Relaxed structures from a DFT study of Ag on Zr's site in ZrO2 (P21/c)

They can include metastable forms and reference structures, such as a clean host or a free molecule. Learned potentials proposed many of the starting structures, and made any amorphous part.

The perfect supercell (96 O and 48 Zr atoms), relaxed in HSE06:
144
Lattice="-4.2653 -10.3944 -5.2491 4.2653 -10.3944 5.2491 -11.1837 5.1972 5.2491" pbc="T T T"
Zr -3.366 -10.175 -3.723
O -4.936 -9.06 -2.745
O -4.479 -11.729 -2.503
O -4.479 -6.531 -2.503
O -2.607 -14.695 -1.835
O -7.756 -9.498 -1.835
O -2.607 -9.498 -1.835
O -2.607 -4.301 -1.835
Zr -6.05 -10.614 -1.525
Zr -6.05 -5.417 -1.525
Zr -3.808 -13.212 -1.098
Zr -8.958 -8.015 -1.098
Zr -3.808 -8.015 -1.098
O -2.101 -17.294 -0.789
O -7.251 -12.096 -0.789
O -2.101 -12.096 -0.789
O -12.401 -6.899 -0.789
O -7.251 -6.899 -0.789
O -2.101 -6.899 -0.789
O -0.229 -19.524 -0.121
O -5.379 -14.327 -0.121
O -0.229 -14.327 -0.121
O -10.528 -9.13 -0.121
O -5.379 -9.13 -0.121
O -0.229 -9.13 -0.121
O -10.529 -3.933 -0.121
O -5.379 -3.933 -0.121
O -0.229 -3.933 -0.121
O -4.921 -11.659 0.122
O -10.071 -6.461 0.122
O -4.921 -6.461 0.122
O -3.049 -13.889 0.79
O -8.199 -8.692 0.79
O -3.049 -8.692 0.79
O -13.348 -3.495 0.79
O -8.199 -3.495 0.79
O -3.049 -3.495 0.79
Zr -1.342 -17.971 1.099
Zr -6.492 -12.773 1.099
Zr -1.342 -12.773 1.099
Zr -11.641 -7.576 1.099
Zr -6.492 -7.576 1.099
Zr -1.342 -7.576 1.099
Zr -11.641 -2.379 1.099
Zr -6.492 -2.379 1.099
Zr -1.342 -2.379 1.099
Zr -4.25 -15.372 1.526
Zr 0.899 -15.372 1.526
Zr -9.4 -10.175 1.526
Zr -4.25 -10.175 1.526
Zr 0.899 -10.175 1.526
Zr -9.4 -4.977 1.526
Zr -4.25 -4.977 1.526
Zr 0.899 -4.977 1.526
Zr -4.25 0.22 1.526
O -2.544 -16.488 1.836
O -7.693 -11.291 1.836
O -2.544 -11.291 1.836
O -12.843 -6.093 1.836
O -7.693 -6.093 1.836
O -2.544 -6.093 1.836
O -7.693 -0.896 1.836
O -2.544 -0.896 1.836
O -5.821 -14.257 2.504
O -0.671 -14.257 2.504
O -10.97 -9.06 2.504
O -5.821 -9.06 2.504
O -0.671 -9.06 2.504
O -10.97 -3.863 2.504
O -5.821 -3.863 2.504
O -0.671 -3.863 2.504
O -5.821 1.334 2.504
O -5.364 -16.926 2.746
O -10.513 -11.729 2.746
O -5.364 -11.729 2.746
O -0.214 -11.729 2.746
O -10.513 -6.531 2.746
O -5.364 -6.531 2.746
O -0.214 -6.531 2.746
O -10.513 -1.334 2.746
O -5.364 -1.334 2.746
O -8.641 -14.695 3.414
O -3.491 -14.695 3.414
O -8.641 -9.498 3.414
O -3.491 -9.498 3.414
O 1.659 -9.498 3.414
O -8.641 -4.301 3.414
O -3.491 -4.301 3.414
O -8.641 0.897 3.414
Zr -6.934 -15.811 3.724
Zr -12.084 -10.614 3.724
Zr -6.934 -10.614 3.724
Zr -1.784 -10.614 3.724
Zr -12.084 -5.417 3.724
Zr -6.934 -5.417 3.724
Zr -1.784 -5.417 3.724
Zr -12.084 -0.219 3.724
Zr -6.934 -0.219 3.724
Zr -9.842 -13.212 4.151
Zr -4.693 -13.212 4.151
Zr 0.457 -13.212 4.151
Zr -9.842 -8.015 4.151
Zr -4.693 -8.015 4.151
Zr 0.457 -8.015 4.151
Zr -9.842 -2.818 4.151
Zr -4.693 -2.818 4.151
Zr -9.842 2.379 4.151
O -8.135 -12.096 4.461
O -2.986 -12.096 4.461
O 2.164 -12.096 4.461
O -8.135 -6.899 4.461
O -2.986 -6.899 4.461
O -8.135 -1.702 4.461
O -6.263 -9.13 5.128
O -1.113 -9.13 5.128
O -6.263 -3.933 5.128
O -10.955 -11.659 5.371
O -5.806 -11.659 5.371
O -0.656 -11.659 5.371
O -10.955 -6.461 5.371
O -5.806 -6.461 5.371
O -0.656 -6.461 5.371
O -10.955 -1.264 5.371
O -5.806 -1.264 5.371
O -10.955 3.933 5.371
O -9.083 -8.692 6.039
O -3.933 -8.692 6.039
O 1.216 -8.692 6.039
O -9.083 -3.495 6.039
O -3.933 -3.495 6.039
O -9.083 1.702 6.039
Zr -7.376 -7.576 6.349
Zr -2.226 -7.576 6.349
Zr -7.376 -2.379 6.349
Zr -5.135 -10.175 6.775
Zr -5.135 -4.977 6.775
O -8.578 -11.291 7.085
O -8.578 -6.093 7.085
O -3.428 -6.093 7.085
O -8.578 -0.896 7.085
O -6.705 -9.06 7.753
O -6.705 -3.863 7.753
O -6.248 -6.531 7.996
Zr -7.818 -5.417 8.973

A periodic cell (1 Ag, 96 O and 47 Zr atoms, charge -1), relaxed in HSE06:
144
Lattice="-4.2653 -10.3944 -5.2491 4.2653 -10.3944 5.2491 -11.1837 5.1972 5.2491" pbc="T T T"
Zr -3.336 -10.139 -3.69
O -4.935 -9.062 -2.738
O -4.486 -11.743 -2.497
O -4.491 -6.543 -2.503
O -2.617 -14.691 -1.831
O -7.764 -9.519 -1.829
O -2.601 -9.496 -1.822
O -2.654 -4.366 -1.812
Zr -6.046 -10.62 -1.531
Zr -6.059 -5.422 -1.529
Zr -3.811 -13.208 -1.092
Zr -8.964 -8.019 -1.099
Zr -3.807 -8.009 -1.084
O -2.1 -17.299 -0.799
O -7.241 -12.113 -0.818
O -2.107 -12.088 -0.791
O -12.394 -6.903 -0.801
O -7.24 -6.924 -0.81
O -2.09 -6.925 -0.786
O -0.202 -19.412 -0.098
O -5.379 -14.336 -0.124
O -0.242 -14.317 -0.124
O -10.539 -9.131 -0.118
O -5.378 -9.139 -0.119
O -0.219 -9.134 -0.119
O -10.518 -3.936 -0.119
O -5.4 -3.949 -0.122
O -0.238 -3.927 -0.116
O -4.927 -11.661 0.123
O -10.065 -6.465 0.12
O -4.919 -6.471 0.112
O -3.058 -13.876 0.799
O -8.206 -8.68 0.793
O -3.047 -8.693 0.804
O -13.341 -3.492 0.781
O -8.207 -3.473 0.808
O -3.077 -3.503 0.8
Zr -1.34 -17.941 1.11
Zr -6.514 -12.784 1.09
Zr -1.337 -12.77 1.089
Zr -11.655 -7.574 1.09
Zr -6.495 -7.582 1.094
Zr -1.317 -7.597 1.106
Zr -11.636 -2.381 1.096
Zr -6.492 -2.375 1.1
Zr -1.368 -2.443 1.12
Zr -4.262 -15.364 1.527
Zr 0.91 -15.371 1.516
Zr -9.41 -10.172 1.528
Zr -4.251 -10.182 1.531
Zr 0.996 -10.227 1.541
Zr -9.403 -4.979 1.525
Zr -4.258 -5.001 1.53
Zr 0.916 -4.968 1.516
Zr -4.259 0.219 1.53
O -2.545 -16.459 1.823
O -7.689 -11.282 1.818
O -2.536 -11.282 1.831
O -12.845 -6.082 1.839
O -7.676 -6.067 1.797
O -2.535 -6.101 1.826
O -7.688 -0.877 1.821
O -2.537 -0.893 1.795
O -0.687 -14.268 2.496
O -5.812 -14.245 2.504
O -5.82 -9.059 2.501
O -0.64 -9.057 2.531
O -10.973 -9.035 2.504
O -10.976 -3.864 2.503
O -5.818 -3.865 2.497
O -0.682 -3.877 2.505
O -5.825 1.339 2.513
O -5.34 -16.929 2.748
O -0.217 -11.755 2.733
O -5.362 -11.724 2.75
O -10.51 -6.521 2.74
O -5.356 -6.541 2.719
O -0.207 -6.531 2.746
O -10.51 -1.344 2.748
O -5.367 -1.334 2.739
O -10.504 -11.658 2.757
O -8.607 -14.698 3.424
O -3.501 -14.704 3.428
O -8.645 -9.514 3.41
O -3.489 -9.51 3.421
O -8.661 -4.327 3.436
O -3.494 -4.32 3.41
O -8.657 0.903 3.414
O 1.586 -9.605 3.52
Zr -6.928 -15.813 3.715
Zr -12.082 -10.598 3.728
Zr -6.931 -10.611 3.722
Zr -1.768 -10.606 3.714
Zr -12.061 -5.415 3.736
Zr -6.932 -5.426 3.716
Zr -1.786 -5.429 3.72
Zr -12.086 -0.221 3.725
Zr -6.945 -0.218 3.719
Zr -9.827 -13.212 4.093
Zr 0.414 -13.243 4.129
Zr -9.873 2.415 4.087
Zr -4.691 -13.204 4.154
Zr -9.825 -8.013 4.15
Zr -4.7 -8.015 4.15
Zr 0.446 -8.005 4.171
Zr -9.839 -2.817 4.161
Zr -4.698 -2.836 4.156
O 2.189 -12.28 4.382
O -8.118 -12.1 4.447
Ag 3.071 -10.554 4.387
O -8.094 -6.96 4.383
O -2.972 -6.922 4.445
O -8.129 -1.71 4.434
O -2.97 -12.105 4.451
O -6.247 -9.146 5.124
O -1.117 -9.137 5.146
O -6.279 -3.934 5.104
O -5.795 -6.449 5.306
O -5.799 -11.663 5.374
O -0.643 -11.666 5.361
O -10.956 -11.639 5.371
O -10.956 -6.466 5.357
O -0.651 -6.467 5.369
O -10.953 -1.258 5.371
O -5.797 -1.26 5.363
O -10.998 3.976 5.393
O -9.086 -8.707 6.037
O -3.94 -8.68 6.046
O -3.931 -3.497 6.022
O -9.113 1.746 6.045
O 1.215 -8.674 6.066
O -9.098 -3.441 6.082
Zr -2.238 -7.569 6.354
Zr -7.359 -7.54 6.369
Zr -7.355 -2.377 6.356
Zr -5.147 -10.169 6.775
Zr -5.188 -5.004 6.807
O -8.567 -6.099 6.904
O -8.577 -11.304 7.083
O -3.375 -6.054 7.06
O -8.558 -0.859 7.071
O -6.57 -3.731 7.69
O -6.747 -9.101 7.757
O -6.063 -6.638 7.863

A periodic cell (1 Ag, 96 O and 47 Zr atoms, charge -2, net moment 1 μB), relaxed in HSE06:
144
Lattice="-4.2653 -10.3944 -5.2491 4.2653 -10.3944 5.2491 -11.1837 5.1972 5.2491" pbc="T T T"
Zr -3.362 -10.168 -3.729
O -4.931 -9.057 -2.755
O -4.472 -11.721 -2.499
O -4.471 -6.542 -2.514
O -2.62 -14.719 -1.82
O -7.742 -9.485 -1.835
O -2.617 -9.515 -1.82
O -2.616 -4.322 -1.814
Zr -6.042 -10.606 -1.522
Zr -6.043 -5.422 -1.537
Zr -3.811 -13.213 -1.092
Zr -8.972 -8.015 -1.106
Zr -3.809 -8.012 -1.096
O -2.085 -17.313 -0.809
O -7.242 -12.087 -0.79
O -2.088 -12.125 -0.821
O -12.393 -6.918 -0.807
O -7.254 -6.9 -0.797
O -2.089 -6.916 -0.795
O -0.216 -19.522 -0.128
O -5.386 -14.324 -0.114
O -0.245 -14.338 -0.13
O -10.543 -9.118 -0.121
O -5.368 -9.13 -0.139
O -0.232 -9.128 -0.12
O -5.365 -3.953 -0.121
O -10.537 -3.935 -0.123
O -0.24 -3.936 -0.096
O -4.913 -11.666 0.124
O -10.079 -6.459 0.115
O -4.91 -6.471 0.092
O -3.052 -13.894 0.792
O -8.212 -8.689 0.78
O -3.052 -8.681 0.815
O -13.351 -3.469 0.807
O -8.202 -3.508 0.794
O -3.047 -3.468 0.801
Zr -1.333 -17.974 1.088
Zr -6.503 -12.764 1.111
Zr -1.328 -12.792 1.088
Zr -11.641 -7.577 1.096
Zr -6.505 -7.561 1.089
Zr -1.342 -7.574 1.102
Zr -11.625 -2.363 1.091
Zr -6.499 -2.374 1.103
Zr -1.34 -2.371 1.104
Zr -4.259 -15.388 1.521
Zr 0.91 -15.366 1.523
Zr -9.389 -10.174 1.533
Zr -4.233 -10.198 1.542
Zr 0.913 -10.185 1.533
Zr -9.412 -4.979 1.526
Zr -4.265 -4.971 1.522
Zr 0.897 -4.974 1.529
Zr -4.255 0.224 1.532
O -2.529 -16.488 1.821
O -7.697 -11.285 1.835
O -2.502 -11.305 1.782
O -12.834 -6.069 1.814
O -7.764 -6.125 1.838
O -2.537 -6.075 1.818
O -7.687 -0.907 1.832
O -2.533 -0.882 1.834
O -5.881 -9.096 2.439
O -5.823 -14.261 2.505
O -0.673 -14.269 2.504
O -10.979 -9.062 2.499
O -0.672 -9.061 2.51
O -10.986 -3.863 2.504
O -5.825 -3.817 2.501
O -0.662 -3.846 2.51
O -5.807 1.327 2.522
O -5.455 -6.385 2.633
O -5.373 -16.93 2.744
O -0.187 -11.751 2.737
O -10.512 -11.732 2.741
O -5.363 -11.747 2.739
O -10.532 -6.537 2.742
O -0.205 -6.53 2.733
O -10.525 -1.345 2.745
O -5.346 -1.313 2.749
O -8.649 -14.695 3.438
O -3.499 -14.729 3.417
O -3.495 -9.729 3.44
O -8.66 -9.51 3.428
O 1.653 -9.504 3.424
O -8.66 -4.301 3.419
O -3.498 -4.299 3.416
O -8.684 0.839 3.489
Zr -6.94 -15.809 3.714
Zr -12.083 -10.618 3.716
Zr -1.769 -10.637 3.72
Ag -4.493 -7.934 3.713
Zr -12.084 -5.416 3.723
Zr -6.945 -5.422 3.742
Zr -1.774 -5.41 3.726
Zr -12.071 -0.215 3.725
Zr -6.947 -0.213 3.719
Zr -6.888 -10.56 3.76
Zr -4.688 -13.218 4.147
Zr -9.847 -2.816 4.148
Zr -4.695 -2.804 4.14
Zr -9.823 -13.201 4.152
Zr 0.464 -13.216 4.156
Zr -9.844 -8.017 4.153
Zr 0.442 -8.011 4.161
Zr -9.85 2.375 4.156
O -2.929 -12.189 4.428
O -8.167 -6.906 4.447
O -8.119 -12.084 4.463
O 2.174 -12.103 4.457
O -2.863 -6.906 4.458
O -8.132 -1.718 4.453
O -1.104 -9.149 5.138
O -6.274 -3.865 5.106
O -6.441 -9.226 5.26
O -10.948 -11.653 5.365
O -5.757 -11.689 5.36
O -0.64 -11.67 5.381
O -10.963 -6.455 5.362
O -0.598 -6.455 5.368
O -5.932 -6.332 5.418
O -10.952 -1.259 5.369
O -5.808 -1.239 5.366
O -10.955 3.939 5.377
O 1.226 -8.691 6.039
O -9.09 -3.483 6.048
O -3.947 -3.473 6.04
O -9.136 -8.651 6.066
O -9.102 1.734 6.073
O -3.921 -8.7 6.223
Zr -7.328 -7.595 6.312
Zr -2.296 -7.6 6.336
Zr -7.37 -2.377 6.337
Zr -5.144 -10.131 6.751
Zr -5.155 -4.973 6.759
O -8.57 -11.275 7.082
O -8.577 -6.086 7.088
O -3.426 -6.047 7.071
O -8.569 -0.876 7.066
O -6.71 -3.858 7.747
O -6.716 -9.044 7.813
O -6.237 -6.531 8.012
Zr -7.815 -5.421 8.958

A periodic cell (1 Ag, 96 O and 47 Zr atoms, charge -3), relaxed in HSE06:
144
Lattice="-4.2653 -10.3944 -5.2491 4.2653 -10.3944 5.2491 -11.1837 5.1972 5.2491" pbc="T T T"
Zr -3.36 -10.169 -3.732
O -4.923 -9.055 -2.768
O -4.467 -11.709 -2.495
O -4.459 -6.539 -2.523
O -2.622 -14.726 -1.812
O -7.735 -9.482 -1.838
O -2.612 -9.52 -1.826
O -2.62 -4.321 -1.807
Zr -6.037 -10.605 -1.519
Zr -6.039 -5.431 -1.53
Zr -3.81 -13.206 -1.09
Zr -8.971 -8.02 -1.105
Zr -3.804 -8.01 -1.108
O -2.064 -17.328 -0.819
O -7.246 -12.081 -0.787
O -2.078 -12.134 -0.834
O -12.397 -6.925 -0.811
O -7.256 -6.902 -0.793
O -2.078 -6.919 -0.804
O -5.359 -9.114 -0.171
O -0.207 -19.523 -0.131
O -5.382 -14.319 -0.108
O -0.244 -14.343 -0.131
O -10.56 -9.116 -0.124
O -0.232 -9.132 -0.119
O -5.372 -3.959 -0.115
O -10.541 -3.936 -0.122
O -0.245 -3.938 -0.09
O -4.918 -11.659 0.124
O -10.086 -6.458 0.109
O -4.897 -6.478 0.066
O -3.045 -13.89 0.793
O -8.234 -8.697 0.771
O -3.049 -8.671 0.798
O -13.351 -3.461 0.812
O -8.2 -3.516 0.798
O -3.055 -3.461 0.803
Zr -1.329 -17.975 1.083
Zr -6.498 -12.763 1.112
Zr -1.323 -12.786 1.092
Zr -11.642 -7.58 1.095
Zr -6.491 -7.587 1.098
Zr -1.348 -7.569 1.106
Zr -11.623 -2.358 1.085
Zr -6.495 -2.374 1.103
Zr -1.35 -2.373 1.107
Zr -4.245 -15.385 1.523
Zr 0.907 -15.366 1.529
Zr -9.392 -10.179 1.533
Zr 0.901 -10.184 1.542
Zr -9.41 -4.986 1.527
Zr -4.276 -4.999 1.53
Zr 0.895 -4.973 1.532
Zr -4.257 0.224 1.53
Zr -4.244 -10.16 1.565
O -2.51 -16.486 1.827
O -7.737 -11.332 1.847
O -2.494 -11.307 1.758
O -7.805 -6.164 1.847
O -12.827 -6.06 1.804
O -2.52 -6.057 1.803
O -7.691 -0.911 1.838
O -2.532 -0.882 1.838
O -5.977 -9.195 2.334
O -5.824 -14.271 2.507
O -0.674 -14.266 2.51
O -10.984 -9.063 2.498
O -0.671 -9.053 2.51
O -10.983 -3.862 2.506
O -5.833 -3.811 2.505
O -0.643 -3.823 2.508
O -5.798 1.319 2.531
O -5.479 -6.381 2.566
O -5.378 -16.933 2.74
O -5.366 -11.768 2.74
O -10.52 -11.735 2.741
O -0.186 -11.747 2.736
O -10.539 -6.541 2.744
O -0.195 -6.526 2.73
O -10.525 -1.346 2.745
O -5.345 -1.314 2.75
O -8.651 -14.692 3.445
O -3.495 -14.734 3.425
O -3.496 -9.722 3.398
O -8.669 -9.517 3.43
O 1.653 -9.502 3.425
O -8.657 -4.312 3.421
O -3.502 -4.298 3.411
O -8.712 0.803 3.532
Zr -6.94 -15.811 3.712
Zr -12.084 -10.618 3.715
Zr -1.811 -10.616 3.7
Zr -6.877 -10.549 3.736
Zr -12.083 -5.415 3.722
Zr -6.936 -5.441 3.714
Zr -1.769 -5.41 3.733
Zr -12.074 -0.212 3.731
Zr -6.948 -0.213 3.722
Zr -4.69 -13.223 4.149
Ag -4.707 -7.936 4.089
Zr -9.845 -2.824 4.15
Zr -4.695 -2.81 4.136
Zr -9.818 -13.191 4.153
Zr 0.454 -13.21 4.165
Zr -9.845 -8.018 4.152
Zr 0.438 -8.003 4.168
Zr -9.853 2.374 4.164
O -2.936 -12.191 4.43
O -8.129 -1.734 4.447
O -8.115 -12.085 4.465
O 2.172 -12.102 4.456
O -8.166 -6.919 4.45
O -2.764 -6.858 4.505
O -1.102 -9.143 5.145
O -6.273 -3.86 5.101
O -6.485 -9.253 5.297
O -10.94 -11.651 5.364
O -5.747 -11.692 5.361
O -0.644 -11.672 5.387
O -10.96 -6.453 5.361
O -0.494 -6.45 5.39
O -5.971 -6.305 5.447
O -10.948 -1.26 5.368
O -5.815 -1.235 5.363
O -10.96 3.937 5.381
O 1.24 -8.701 6.038
O -3.942 -3.482 6.033
O -9.152 -8.638 6.079
O -9.094 -3.484 6.051
O -9.112 1.749 6.087
O -3.921 -8.696 6.328
Zr -7.351 -7.591 6.333
Zr -2.286 -7.58 6.33
Zr -7.372 -2.381 6.332
Zr -5.154 -10.146 6.776
Zr -5.155 -4.96 6.766
O -8.567 -11.266 7.081
O -8.587 -6.084 7.095
O -3.435 -6.041 7.081
O -8.565 -0.868 7.056
O -6.712 -3.856 7.746
O -6.723 -9.04 7.829
O -6.247 -6.531 8.025
Zr -7.819 -5.418 8.964

The perfect supercell (96 O and 48 Zr atoms), relaxed in DD-r2SCAN (20.6% exact exchange):
144
Lattice="-4.2734 -10.3983 -5.2344 4.2734 -10.3983 5.2344 -11.1317 5.1992 5.2344" pbc="T T T"
Zr -3.372 -10.184 -3.712
O -4.94 -9.061 -2.731
O -4.469 -11.735 -2.502
O -4.469 -6.536 -2.502
O -2.625 -14.726 -1.808
O -7.76 -9.527 -1.808
O -2.625 -9.527 -1.808
O -2.625 -4.328 -1.808
Zr -6.037 -10.613 -1.521
Zr -6.037 -5.413 -1.521
Zr -3.803 -13.212 -1.095
Zr -8.938 -8.013 -1.095
Zr -3.803 -8.013 -1.095
O -2.08 -17.325 -0.808
O -7.215 -12.126 -0.808
O -2.08 -12.126 -0.808
O -12.35 -6.927 -0.808
O -7.215 -6.927 -0.808
O -2.08 -6.927 -0.808
O -0.236 -19.534 -0.114
O -5.372 -14.335 -0.114
O -0.236 -14.335 -0.114
O -10.506 -9.136 -0.114
O -5.371 -9.136 -0.114
O -0.236 -9.136 -0.114
O -10.507 -3.936 -0.114
O -5.371 -3.936 -0.114
O -0.236 -3.936 -0.114
O -4.899 -11.661 0.115
O -10.034 -6.462 0.115
O -4.899 -6.462 0.115
O -3.055 -13.869 0.809
O -8.19 -8.67 0.809
O -3.055 -8.67 0.809
O -13.325 -3.471 0.809
O -8.19 -3.471 0.809
O -3.055 -3.471 0.809
Zr -1.333 -17.983 1.096
Zr -6.468 -12.783 1.096
Zr -1.333 -12.783 1.096
Zr -11.603 -7.584 1.096
Zr -6.468 -7.584 1.096
Zr -1.333 -7.584 1.096
Zr -11.603 -2.385 1.096
Zr -6.468 -2.385 1.096
Zr -1.333 -2.385 1.096
Zr -4.234 -15.383 1.522
Zr 0.901 -15.383 1.522
Zr -9.369 -10.184 1.522
Zr -4.234 -10.184 1.522
Zr 0.901 -10.184 1.522
Zr -9.369 -4.985 1.522
Zr -4.234 -4.985 1.522
Zr 0.901 -4.985 1.522
Zr -4.234 0.215 1.522
O -2.511 -16.469 1.809
O -7.646 -11.269 1.809
O -2.511 -11.27 1.809
O -12.781 -6.07 1.809
O -7.646 -6.07 1.809
O -2.511 -6.07 1.809
O -7.646 -0.871 1.809
O -2.511 -0.871 1.809
O -5.802 -14.26 2.503
O -0.667 -14.26 2.503
O -10.937 -9.061 2.503
O -5.802 -9.061 2.503
O -0.667 -9.061 2.503
O -10.937 -3.862 2.503
O -5.802 -3.862 2.503
O -0.667 -3.862 2.503
O -5.802 1.337 2.503
O -5.33 -16.934 2.732
O -10.465 -11.735 2.732
O -5.33 -11.735 2.732
O -0.195 -11.735 2.732
O -10.465 -6.536 2.732
O -5.33 -6.536 2.732
O -0.195 -6.536 2.732
O -10.465 -1.337 2.732
O -5.33 -1.337 2.732
O -8.621 -14.726 3.427
O -3.486 -14.726 3.427
O -8.621 -9.527 3.427
O -3.486 -9.527 3.427
O 1.649 -9.527 3.427
O -8.621 -4.328 3.427
O -3.486 -4.328 3.427
O -8.621 0.872 3.427
Zr -6.898 -15.812 3.714
Zr -12.033 -10.613 3.714
Zr -6.898 -10.613 3.714
Zr -1.763 -10.613 3.714
Zr -12.033 -5.413 3.714
Zr -6.898 -5.413 3.714
Zr -1.763 -5.413 3.714
Zr -12.033 -0.214 3.714
Zr -6.898 -0.214 3.714
Zr -9.8 -13.212 4.139
Zr -4.665 -13.212 4.139
Zr 0.47 -13.212 4.139
Zr -9.8 -8.013 4.139
Zr -4.665 -8.013 4.139
Zr 0.47 -8.013 4.139
Zr -9.8 -2.814 4.139
Zr -4.665 -2.814 4.139
Zr -9.8 2.385 4.139
O -8.077 -12.126 4.426
O -2.942 -12.126 4.426
O 2.193 -12.126 4.426
O -8.077 -6.927 4.426
O -2.942 -6.927 4.426
O -8.077 -1.728 4.426
O -6.233 -9.136 5.12
O -1.098 -9.136 5.12
O -6.233 -3.936 5.12
O -10.896 -11.661 5.35
O -5.761 -11.661 5.35
O -0.626 -11.661 5.35
O -10.896 -6.462 5.35
O -5.761 -6.462 5.35
O -0.626 -6.462 5.35
O -10.896 -1.262 5.35
O -5.761 -1.262 5.35
O -10.896 3.937 5.35
O -9.052 -8.67 6.044
O -3.917 -8.67 6.044
O 1.218 -8.67 6.044
O -9.052 -3.471 6.044
O -3.917 -3.471 6.044
O -9.052 1.728 6.044
Zr -7.329 -7.584 6.331
Zr -2.194 -7.584 6.331
Zr -7.329 -2.385 6.331
Zr -5.096 -10.184 6.756
Zr -5.096 -4.985 6.756
O -8.508 -11.27 7.043
O -8.508 -6.07 7.043
O -3.373 -6.07 7.043
O -8.508 -0.871 7.043
O -6.664 -9.061 7.738
O -6.664 -3.862 7.738
O -6.192 -6.536 7.967
Zr -7.76 -5.413 8.948

A periodic cell (1 Ag, 96 O and 47 Zr atoms, charge -1), relaxed in DD-r2SCAN (20.6% exact exchange):
144
Lattice="-4.2734 -10.3983 -5.2344 4.2734 -10.3983 5.2344 -11.1317 5.1992 5.2344" pbc="T T T"
Zr -3.345 -10.148 -3.68
O -4.94 -9.06 -2.723
O -4.475 -11.746 -2.497
O -4.48 -6.544 -2.5
O -2.637 -14.722 -1.801
O -7.766 -9.544 -1.803
O -2.622 -9.525 -1.794
O -2.671 -4.388 -1.782
Zr -6.035 -10.617 -1.525
Zr -6.046 -5.417 -1.522
Zr -3.807 -13.206 -1.088
Zr -8.945 -8.014 -1.094
Zr -3.802 -8.006 -1.08
O -2.079 -17.329 -0.818
O -7.208 -12.14 -0.834
O -2.086 -12.117 -0.809
O -2.07 -6.952 -0.805
O -12.344 -6.931 -0.816
O -7.206 -6.949 -0.826
O -0.21 -19.428 -0.09
O -5.372 -14.341 -0.115
O -0.248 -14.325 -0.114
O -10.517 -9.136 -0.109
O -5.372 -9.142 -0.11
O -0.227 -9.139 -0.109
O -10.497 -3.938 -0.111
O -5.391 -3.949 -0.112
O -0.246 -3.931 -0.106
O -4.906 -11.661 0.117
O -10.03 -6.463 0.115
O -4.898 -6.468 0.109
O -3.065 -13.854 0.82
O -8.199 -8.655 0.816
O -3.054 -8.669 0.824
O -13.321 -3.464 0.806
O -3.082 -3.472 0.819
O -8.199 -3.447 0.83
Zr -1.331 -17.953 1.108
Zr -6.491 -12.793 1.09
Zr -1.328 -12.778 1.088
Zr -11.617 -7.58 1.09
Zr -6.472 -7.587 1.095
Zr -1.309 -7.603 1.105
Zr -11.598 -2.385 1.094
Zr -6.469 -2.379 1.1
Zr -1.356 -2.444 1.116
Zr -4.245 -15.374 1.524
Zr 0.91 -15.38 1.515
Zr -9.379 -10.18 1.525
Zr -4.235 -10.189 1.529
Zr 0.999 -10.231 1.535
Zr -9.372 -4.985 1.522
Zr -4.241 -5.003 1.527
Zr 0.915 -4.975 1.515
Zr -4.243 0.216 1.526
O -2.513 -16.441 1.799
O -7.643 -11.258 1.793
O -2.505 -11.259 1.806
O -12.782 -6.056 1.813
O -2.503 -6.075 1.8
O -7.63 -6.041 1.774
O -7.641 -0.851 1.797
O -2.505 -0.868 1.77
O -0.683 -14.268 2.499
O -5.794 -14.248 2.505
O -5.802 -9.059 2.503
O -0.636 -9.056 2.532
O -10.941 -9.035 2.506
O -10.943 -3.861 2.504
O -5.8 -3.863 2.5
O -0.679 -3.872 2.507
O -5.806 1.344 2.513
O -5.31 -16.936 2.735
O -0.196 -11.758 2.719
O -10.459 -11.666 2.745
O -5.33 -11.73 2.737
O -10.463 -6.525 2.728
O -5.324 -6.543 2.71
O -0.189 -6.533 2.734
O -10.464 -1.344 2.735
O -5.334 -1.335 2.727
O -8.592 -14.727 3.44
O -3.496 -14.733 3.442
O -8.629 -9.545 3.427
O -3.484 -9.535 3.434
O -3.488 -4.342 3.422
O -8.637 0.88 3.43
O 1.583 -9.628 3.523
O -8.643 -4.355 3.453
Zr -6.897 -15.812 3.706
Zr -12.032 -10.595 3.718
Zr -6.898 -10.609 3.714
Zr -1.747 -10.602 3.705
Zr -12.012 -5.41 3.727
Zr -6.9 -5.422 3.712
Zr -1.767 -5.424 3.712
Zr -12.038 -0.215 3.717
Zr -6.91 -0.211 3.711
Zr -9.792 -13.211 4.087
Zr -4.663 -13.202 4.144
Zr 0.429 -13.237 4.119
Zr -9.782 -8.009 4.14
Zr -4.674 -8.011 4.141
Zr -4.672 -2.83 4.148
Zr -9.832 2.421 4.083
Zr 0.463 -8.004 4.158
Zr -9.797 -2.811 4.15
O 2.223 -12.3 4.337
O -8.032 -6.994 4.346
O -8.06 -12.13 4.415
O -2.927 -12.132 4.419
Ag 3.084 -10.565 4.364
O -2.931 -6.946 4.414
O -8.071 -1.736 4.401
O -6.219 -9.149 5.12
O -1.101 -9.14 5.139
O -6.251 -3.936 5.102
O -0.614 -11.666 5.34
O -10.897 -6.465 5.337
O -0.621 -6.465 5.35
O -5.752 -6.448 5.293
O -5.754 -1.258 5.345
O -5.755 -11.663 5.354
O -10.897 -11.641 5.351
O -10.896 -1.254 5.35
O -10.937 3.977 5.369
O -9.058 -8.676 6.049
O -3.916 -3.474 6.03
O -3.923 -8.658 6.051
O 1.221 -8.656 6.066
O -9.074 -3.408 6.089
O -9.086 1.776 6.056
Zr -2.208 -7.574 6.339
Zr -7.312 -2.383 6.343
Zr -7.313 -7.547 6.354
Zr -5.108 -10.176 6.759
O -8.482 -6.053 6.845
Zr -5.156 -5.007 6.796
O -8.509 -11.279 7.044
O -3.329 -6.033 7.024
O -8.489 -0.829 7.03
O -6.703 -9.1 7.745
O -6.539 -3.733 7.683
O -6.02 -6.64 7.847
